Relaxed structures: Cd0.5625Mg0.4375Te/Cd0.25Mg0.75Te on Hg0.3125Mg0.6875Te(001)

Each layer is strained to the substrate's lattice, and an alloy is one quasirandom cell.

Bulk Cd0.5625Mg0.4375Te, strained in its (001) plane (9 Cd, 7 Mg and 16 Te atoms), relaxed in r2SCAN+rVV10:
32
Lattice="9.1627 0 0 0 9.1627 0 0 0 13.0219" pbc="T T T"
Mg 4.583 4.584 0.819
Cd 9.149 4.59 0.84
Cd 4.588 9.153 0.817
Cd 9.158 9.16 0.828
Te 2.316 4.616 2.44
Te 6.871 -0.001 2.493
Te 6.834 4.58 2.47
Te 2.293 9.142 2.47
Cd 2.293 2.305 4.077
Mg 6.872 2.293 4.069
Mg 2.291 6.871 4.083
Mg 6.871 6.868 4.071
Te 4.612 2.316 5.702
Te 9.135 2.318 5.697
Te 4.583 6.836 5.671
Te 9.161 6.835 5.668
Mg 4.585 4.584 7.324
Mg 9.161 4.584 7.324
Cd 4.59 9.149 7.302
Cd 9.156 9.15 7.3
Te 2.292 4.58 8.904
Te 6.873 4.621 8.924
Te 2.292 9.157 8.944
Te 6.873 9.14 8.969
Cd 2.295 2.299 10.574
Cd 6.866 2.311 10.562
Cd 2.299 6.858 10.585
Mg 6.871 6.869 10.578
Te 4.582 2.314 12.229
Te 9.159 2.297 12.214
Te 4.613 6.842 12.209
Te 9.138 6.872 12.192

Bulk Cd0.25Mg0.75Te, strained in its (001) plane (4 Cd, 12 Mg and 16 Te atoms), relaxed in r2SCAN+rVV10:
32
Lattice="9.1627 0 0 0 9.1627 0 0 0 12.9169" pbc="T T T"
Mg 4.588 4.584 0.803
Mg 9.16 4.584 0.812
Mg 4.583 9.161 0.797
Cd 9.144 9.155 0.799
Te 2.308 0.001 2.404
Te 2.295 4.582 2.386
Te 6.873 4.581 2.422
Te 6.837 9.162 2.444
Mg 6.872 2.293 4.032
Mg 6.871 6.869 4.031
Cd 2.292 2.297 4.055
Cd 2.293 6.868 4.055
Te 4.613 2.292 5.678
Te 9.132 2.291 5.674
Te 4.615 6.871 5.675
Te 9.131 6.872 5.67
Mg 4.584 0 7.271
Mg 9.16 0 7.269
Mg 4.585 4.582 7.27
Mg 9.16 4.582 7.268
Te 6.873 0 8.885
Te 2.292 4.613 8.854
Te 6.872 4.582 8.882
Te 2.291 9.134 8.859
Cd 2.303 2.293 10.484
Mg 6.872 2.291 10.485
Mg 2.292 6.872 10.499
Mg 6.868 6.872 10.491
Te 4.613 2.292 12.125
Te 9.141 2.318 12.103
Te 9.159 6.839 12.084
Te 4.582 6.872 12.106

A superlattice of the two layers (20 Cd, 28 Mg and 48 Te atoms), relaxed in r2SCAN:
96
Lattice="9.1627 0 0 0 9.1627 0 0 0 38.9082" pbc="T T T"
Cd 9.155 0 0.833
Mg 4.586 4.579 0.83
Cd 9.147 4.585 0.836
Cd 4.592 9.157 0.826
Te 2.316 4.617 2.439
Te 6.835 4.58 2.476
Te 2.293 9.139 2.477
Te 6.873 9.16 2.512
Cd 2.294 2.308 4.083
Mg 6.873 2.298 4.074
Mg 2.29 6.866 4.086
Mg 6.871 6.861 4.08
Te 4.617 2.323 5.707
Te 9.131 2.325 5.703
Te 4.581 6.833 5.672
Te 9.161 6.832 5.67
Mg 4.589 4.588 7.327
Mg 9.156 4.588 7.328
Cd 4.591 9.15 7.304
Cd 9.154 9.151 7.303
Te 2.292 4.581 8.899
Te 6.872 4.621 8.926
Te 2.292 9.159 8.949
Te 6.871 9.134 8.979
Cd 2.296 2.303 10.58
Cd 6.865 2.311 10.57
Cd 2.298 6.855 10.589
Mg 6.867 6.861 10.582
Te 4.582 2.319 12.245
Te 9.16 2.298 12.225
Te 4.615 6.835 12.217
Te 9.132 6.869 12.197
Cd 4.589 9.15 13.85
Mg 4.584 4.586 13.858
Cd 9.149 4.592 13.878
Cd 9.156 9.156 13.861
Te 2.322 4.622 15.48
Te 6.83 4.584 15.507
Te 2.294 9.133 15.509
Te 6.87 9.159 15.534
Cd 2.302 2.306 17.113
Mg 6.864 2.298 17.099
Mg 2.298 6.869 17.131
Mg 6.861 6.864 17.112
Te 9.129 2.327 18.72
Te 9.154 6.834 18.698
Te 4.585 6.87 18.731
Te 4.619 2.293 18.754
Mg 4.597 4.588 20.341
Mg 4.592 9.158 20.33
Cd 9.14 9.155 20.329
Mg 9.149 4.587 20.35
Te 2.313 0 21.931
Te 2.293 4.582 21.911
Te 6.872 4.582 21.964
Te 6.836 9.16 21.984
Cd 2.292 2.298 23.587
Mg 6.872 2.296 23.566
Cd 2.293 6.866 23.588
Mg 6.873 6.865 23.566
Te 4.617 2.292 25.213
Te 9.129 2.291 25.21
Te 4.619 6.871 25.21
Te 9.128 6.872 25.207
Mg 4.59 -0.001 26.802
Mg 9.155 -0.001 26.802
Mg 4.59 4.582 26.801
Mg 9.154 4.583 26.801
Te 2.293 4.617 28.378
Te 6.871 4.583 28.41
Te 2.291 9.131 28.383
Te 6.872 9.16 28.413
Cd 2.299 2.294 30.01
Mg 6.867 2.291 30
Mg 2.296 6.873 30.024
Mg 6.865 6.871 30.01
Te 4.617 2.292 31.647
Te 9.13 2.321 31.624
Te 9.157 6.838 31.6
Te 4.585 6.87 31.623
Mg 4.597 4.588 33.232
Mg 9.15 4.587 33.246
Mg 4.592 9.156 33.223
Cd 9.143 9.154 33.239
Te 2.321 0 34.833
Te 2.296 4.58 34.803
Te 6.87 4.581 34.855
Te 6.831 9.161 34.885
Cd 2.3 2.298 36.485
Mg 6.864 2.297 36.462
Cd 2.301 6.863 36.482
Mg 6.864 6.863 36.46
Te 4.617 2.319 38.113
Te 9.13 2.292 38.083
Te 4.619 6.836 38.109
Te 9.129 6.873 38.077
